Relaxed surfaces of IrPt (P4/nmm)

Miller indices refer to the conventional cell with roughly a = 2.7 Å, c = 15.6 Å. A slab's termination, or an adsorbate's site, needn't be the most stable one. Unless it was free, the lattice is the bulk crystal's, which may come from another functional.

A (001) slab (4 Ir and 4 Pt atoms), relaxed in r2SCAN:
8
Lattice="2.7404 0 0 0 2.7404 0 0 0 27.9806" pbc="T T F"
Pt 2.055 2.055 7.225
Pt 0.685 0.685 9.211
Ir 2.055 2.055 11.153
Ir 0.685 0.685 13.018
Ir 2.055 2.055 14.962
Ir 0.685 0.685 16.828
Pt 2.055 2.055 18.77
Pt 0.685 0.685 20.755

A (001) slab with H2O added as an adsorbate (2 H, 20 Ir, 1 O and 20 Pt atoms), relaxed in r2SCAN with the first 20 atoms held:
43
Lattice="2.7404 5.4808 0 -5.4808 2.7404 0 0 0 27.9806" pbc="T T F"
Pt -3.425 2.055 5.975
Pt -0.685 2.055 5.975
Pt -3.425 4.796 5.975
Pt -0.685 4.796 5.975
Pt 2.055 4.796 5.975
Pt -4.796 3.425 7.961
Pt -2.055 3.425 7.961
Pt 0.685 3.425 7.961
Pt -2.055 6.166 7.961
Pt 0.685 6.166 7.961
Ir -3.425 2.055 9.903
Ir -0.685 2.055 9.903
Ir -3.425 4.796 9.903
Ir -0.685 4.796 9.903
Ir 2.055 4.796 9.903
Ir -4.796 3.425 11.768
Ir -2.055 3.425 11.768
Ir 0.685 3.425 11.768
Ir -2.055 6.166 11.768
Ir 0.685 6.166 11.768
Ir -3.426 2.055 13.719
Ir -0.685 2.054 13.717
Ir -3.423 4.797 13.715
Ir -0.685 4.795 13.717
Ir 2.054 4.797 13.714
Ir -4.796 3.423 15.583
Ir -2.053 3.424 15.579
Ir 0.685 3.422 15.581
Ir -2.054 6.163 15.583
Ir 0.685 6.162 15.58
Pt -3.423 2.057 17.512
Pt -0.679 2.063 17.531
Pt -3.43 4.806 17.53
Pt -0.677 4.788 17.539
Pt 2.041 4.79 17.531
Pt -4.804 3.404 19.498
Pt -2.09 3.452 19.522
Pt -2.033 6.17 19.51
Pt 0.696 6.223 19.524
Pt 0.675 3.488 19.583
H 0.01 2.333 21.892
O 0.718 2.994 21.889
H -3.946 5.214 21.897

A (001) slab with NH3 added as an adsorbate (3 H, 20 Ir, 1 N and 20 Pt atoms), relaxed in r2SCAN with the first 20 atoms held:
44
Lattice="2.7404 5.4808 0 -5.4808 2.7404 0 0 0 27.9806" pbc="T T F"
Pt -3.425 2.055 5.975
Pt -0.685 2.055 5.975
Pt -3.425 4.796 5.975
Pt -0.685 4.796 5.975
Pt 2.055 4.796 5.975
Pt -4.796 3.425 7.961
Pt -2.055 3.425 7.961
Pt 0.685 3.425 7.961
Pt -2.055 6.166 7.961
Pt 0.685 6.166 7.961
Ir -3.425 2.055 9.903
Ir -0.685 2.055 9.903
Ir -3.425 4.796 9.903
Ir -0.685 4.796 9.903
Ir 2.055 4.796 9.903
Ir -4.796 3.425 11.768
Ir -2.055 3.425 11.768
Ir 0.685 3.425 11.768
Ir -2.055 6.166 11.768
Ir 0.685 6.166 11.768
Ir -3.426 2.056 13.722
Ir -0.685 2.053 13.716
Ir -3.423 4.796 13.714
Ir -0.687 4.796 13.716
Ir 2.055 4.798 13.715
Ir -4.793 3.431 15.58
Ir -2.05 3.421 15.58
Ir 0.684 3.425 15.581
Ir -2.063 6.169 15.581
Ir 0.681 6.158 15.581
Pt -3.425 2.056 17.513
Pt -0.671 2.06 17.535
Pt -3.43 4.811 17.535
Pt -0.679 4.781 17.539
Pt 2.038 4.788 17.541
Pt -4.801 3.397 19.513
Pt -2.087 3.439 19.518
Pt -2.017 6.16 19.521
Pt 0.7 6.209 19.527
Pt 0.698 3.449 19.634
N 0.623 3.321 21.74
H -0.149 2.713 21.991
H 0.478 4.249 22.12
H -3.983 5.674 22.073
